Relaxed point defects in CuMgZnAlS4 (I-4)

Each is one defect in a periodic cell, named by the atoms that it adds and removes. Nearby atoms may have rearranged, and its site needn't be the most stable one. Unless it was free, the lattice is the bulk crystal's, which may come from another functional.

Ni in place of one Cu atom (Al6Cu5Mg6NiS24Zn6, charge +1, atomic moments summing to 1.8 μB), loosely relaxed in r2SCAN:
48
Lattice="2.7077 -8.1232 -5.3735 2.7077 8.1232 -5.3735 8.1232 -2.7077 5.3735" pbc="T T T"
Ni 5.41 0.006 -10.607
Mg 5.424 -2.729 -8.06
Zn 8.14 -0.026 -8.042
S 4.036 -4.114 -6.651
S 6.767 -1.283 -6.656
S 4.051 1.285 -6.667
Al 5.462 -5.364 -5.427
Cu 8.114 -2.704 -5.387
Al 5.402 0 -5.379
Al 10.827 0.013 -5.352
Cu 2.709 2.688 -5.377
Al 5.412 5.41 -5.346
S 4.174 -6.734 -4.119
S 12.067 -4.091 -4.132
S 6.701 -4.036 -4.103
S 4.126 -1.365 -4.102
S 9.541 -1.366 -4.123
S 6.699 1.364 -4.124
S 4.123 4.039 -4.111
Mg 2.696 -5.379 -2.671
Mg 8.127 -5.404 -2.7
Zn 5.423 -2.686 -2.691
Zn 10.803 -2.678 -2.683
Mg 2.721 0.013 -2.694
Mg 8.106 -0.011 -2.706
Zn 5.417 2.697 -2.708
Zn 10.791 2.704 -2.683
Mg 8.116 5.392 -2.69
S 6.769 -6.84 -1.283
S 4.072 -3.964 -1.272
S 9.498 -3.995 -1.284
S 6.756 -1.42 -1.271
S 4.091 1.42 -1.275
S 9.485 1.393 -1.28
S 6.737 3.982 -1.279
S 9.534 -9.446 -1.236
S 1.29 -1.378 -1.233
Al 8.073 2.643 -0.051
Cu 5.417 -5.411 -0.009
Cu 10.828 -5.408 0.001
Al 8.131 -2.704 -0.018
Cu 5.416 -0.005 0.001
S 9.403 -6.734 1.276
S 6.845 -4.066 1.259
S 9.413 -1.352 1.267
S 3.997 -1.342 1.275
S 6.834 1.319 1.288
Zn 8.156 -0.005 2.679

Ni in place of one Cu atom (Al6Cu5Mg6NiS24Zn6, charge +3, atomic moments summing to 3.5 μB), relaxed in r2SCAN:
48
Lattice="2.7077 -8.1232 -5.3735 2.7077 8.1232 -5.3735 8.1232 -2.7077 5.3735" pbc="T T T"
Mg 5.43 -2.717 -8.054
Zn 8.11 -0.022 -8.052
Mg 5.404 2.708 -8.064
S 4.04 -4.132 -6.635
S 6.782 -1.291 -6.621
S 4.05 1.294 -6.622
Al 5.401 -5.431 -5.387
Cu 8.097 -2.731 -5.367
Al 5.417 0.004 -5.366
Al 10.786 0.025 -5.355
Cu 2.704 2.7 -5.363
Cu 8.116 2.705 -5.371
Al 5.447 5.391 -5.359
S 4.083 -6.836 -4.141
S 6.674 -4.069 -4.106
S 12.159 -4.003 -4.119
S 4.138 -1.385 -4.124
S 9.522 -1.371 -4.109
S 6.701 1.383 -4.109
S 4.145 4.037 -4.109
Mg 8.12 -5.411 -2.682
Zn 5.42 -2.701 -2.686
Zn 10.835 -2.675 -2.68
Mg 2.736 -0.001 -2.715
Mg 8.112 0.009 -2.676
Zn 5.418 2.706 -2.67
Zn 10.817 2.701 -2.696
Mg 8.107 5.417 -2.695
S 9.461 -9.366 -1.264
S 6.723 -6.835 -1.272
S 4.084 -4.004 -1.273
S 9.501 -3.983 -1.275
S 1.372 -1.445 -1.266
S 6.752 -1.431 -1.255
S 4.074 1.411 -1.256
S 9.505 1.425 -1.253
S 6.755 3.997 -1.249
Cu 10.82 -5.413 -0.008
Al 8.127 -2.714 0.002
Cu 5.431 -0.003 -0.001
Al 8.141 2.722 -0.007
S 9.396 -6.748 1.259
S 6.834 -4.074 1.273
S 3.999 -1.324 1.257
S 9.401 -1.34 1.272
S 6.855 1.368 1.267
Zn 8.136 0.03 2.669
Ni 8.111 -2.712 5.247

Ni in place of one Cu atom (Al6Cu5Mg6NiS24Zn6, atomic moments summing to 1 μB), relaxed in r2SCAN:
48
Lattice="2.7077 -8.1232 -5.3735 2.7077 8.1232 -5.3735 8.1232 -2.7077 5.3735" pbc="T T T"
Mg 5.415 -2.697 -8.106
S 4.062 -4.113 -6.663
S 6.774 -1.279 -6.673
S 4.041 1.276 -6.677
Al 5.432 -5.399 -5.399
Cu 2.712 -2.706 -5.376
Cu 8.122 -2.696 -5.393
Al 5.406 -0.002 -5.396
Al 5.436 5.384 -5.369
S 4.139 -6.78 -4.157
S 12.105 -4.05 -4.159
S 6.707 -4.039 -4.117
S 4.13 -1.361 -4.105
S 9.537 -1.352 -4.12
S 6.699 1.354 -4.122
S 4.131 4.029 -4.114
Zn 5.414 -8.127 -2.722
Mg 2.71 -5.426 -2.72
Mg 8.123 -5.41 -2.7
Zn 5.419 -2.706 -2.697
Zn 10.819 -2.714 -2.724
Mg 2.704 -0.014 -2.666
Mg 8.111 -0.009 -2.695
Zn 5.416 2.693 -2.705
Zn 10.835 2.713 -2.659
Mg 8.143 5.411 -2.656
S 6.746 -6.832 -1.296
S 4.082 -4.006 -1.292
S 9.493 -3.992 -1.283
S 6.756 -1.433 -1.27
S 4.087 1.42 -1.276
S 9.483 1.404 -1.276
S 6.744 3.976 -1.281
S 9.498 -9.395 -1.227
S 1.345 -1.433 -1.221
Al 8.109 -8.095 -0.003
Cu 5.422 -5.415 0
Al 8.127 -2.716 -0.001
Ni 0.002 -0.001 0.002
Cu 5.413 -0.012 0.005
Cu 10.826 -0.024 -0.002
Al 8.105 2.682 -0.015
S 9.403 -6.739 1.273
S 6.844 -4.076 1.278
S 4.009 -1.368 1.278
S 9.408 -1.357 1.283
S 6.835 1.325 1.278
Zn 8.13 -0.005 2.704

Ni in place of one Cu atom (Al12Cu11Mg12NiS48Zn12, charge -1), relaxed in r2SCAN:
96
Lattice="-8.1232 -8.1232 -5.3735 8.1232 -8.1232 -5.3735 5.4154 -5.4154 10.747" pbc="T T T"
S 1.385 -14.961 -9.528
Mg 0.008 -13.59 -8.109
S 1.355 -12.129 -6.666
S 1.372 -17.533 -6.647
S -4.053 -12.112 -6.646
Al 0.007 -16.249 -5.386
Cu 2.711 -13.534 -5.379
Al 0.005 -10.844 -5.387
Al 5.446 -10.801 -5.357
Cu -2.709 -8.128 -5.376
Ni 8.124 -8.127 -5.367
S 6.742 -9.412 -4.161
S 4.137 -17.61 -4.105
S 1.287 -14.88 -4.105
S -1.287 -12.197 -4.106
S 4.136 -12.193 -4.108
S -4.138 -9.466 -4.107
S 1.28 -9.468 -4.111
S -1.286 -6.777 -4.107
S 4.138 -6.781 -4.106
Mg 2.711 -16.253 -2.687
Zn 0.002 -13.537 -2.693
Zn 5.419 -13.528 -2.692
Mg -2.719 -10.825 -2.696
Mg 2.717 -10.828 -2.696
Mg 8.113 -10.782 -2.736
Zn 5.447 -8.155 -2.727
Zn -5.44 -8.096 -2.719
Zn -0.001 -8.121 -2.694
Mg -2.71 -5.401 -2.683
Mg 2.72 -5.413 -2.697
S -1.34 -14.821 -1.275
S 4.072 -14.816 -1.273
S 1.348 -12.251 -1.275
S 6.779 -12.244 -1.282
S -1.343 -9.407 -1.276
S 4.074 -9.409 -1.272
S -4.067 -6.837 -1.273
S 1.346 -6.839 -1.275
S 6.757 -6.848 -1.271
S -1.34 -3.984 -1.276
S 4.124 -20.286 -1.216
Al 2.744 -18.982 -0.018
Cu 0.009 -16.246 -0.003
Cu 5.419 -16.248 -0.004
Al 2.702 -13.542 0.006
Al 8.135 -13.53 0
Cu -5.41 -10.831 0
Cu -0.002 -10.834 -0.002
Cu 5.425 -10.832 -0.005
Al -2.711 -8.119 -0.001
Al 2.711 -8.127 -0.005
Cu -0.001 -5.412 -0.006
Cu 5.413 -5.421 -0.009
Al 2.677 -2.682 -0.023
S 3.993 -17.586 1.271
S 1.412 -14.89 1.282
S 6.845 -14.9 1.264
S -1.429 -12.165 1.27
S 3.992 -12.169 1.266
S 9.425 -12.182 1.281
S 1.421 -9.485 1.269
S 6.85 -9.493 1.272
S -1.42 -6.758 1.271
S 3.99 -6.759 1.272
S 1.422 -4.072 1.268
Zn 2.704 -16.251 2.679
Zn 8.132 -16.249 2.686
Mg -0.049 -13.548 2.727
Mg 5.417 -13.542 2.68
Mg 10.878 -13.53 2.728
Zn -2.745 -10.861 2.725
Zn 2.697 -10.837 2.689
Zn 8.138 -10.837 2.692
Mg -0.01 -8.132 2.698
Mg 5.422 -8.126 2.683
Zn 2.701 -5.405 2.679
S 4.055 -14.965 4.1
S 9.471 -14.965 4.098
S 1.364 -12.12 4.098
S 6.779 -12.12 4.1
S -1.366 -9.557 4.106
S 9.475 -9.55 4.105
S 4.054 -9.55 4.096
S 1.369 -6.701 4.098
S 4.056 -4.135 4.102
Cu 8.134 -13.541 5.37
Al -0.025 -10.867 5.395
Al 5.422 -10.828 5.375
Cu 2.712 -8.125 5.373
Al 5.418 -5.417 5.384
S 1.28 -9.468 6.637
S 6.702 -9.464 6.64
S 4.136 -6.786 6.644
Zn 5.454 -8.089 8.094
S 6.709 -6.794 9.531
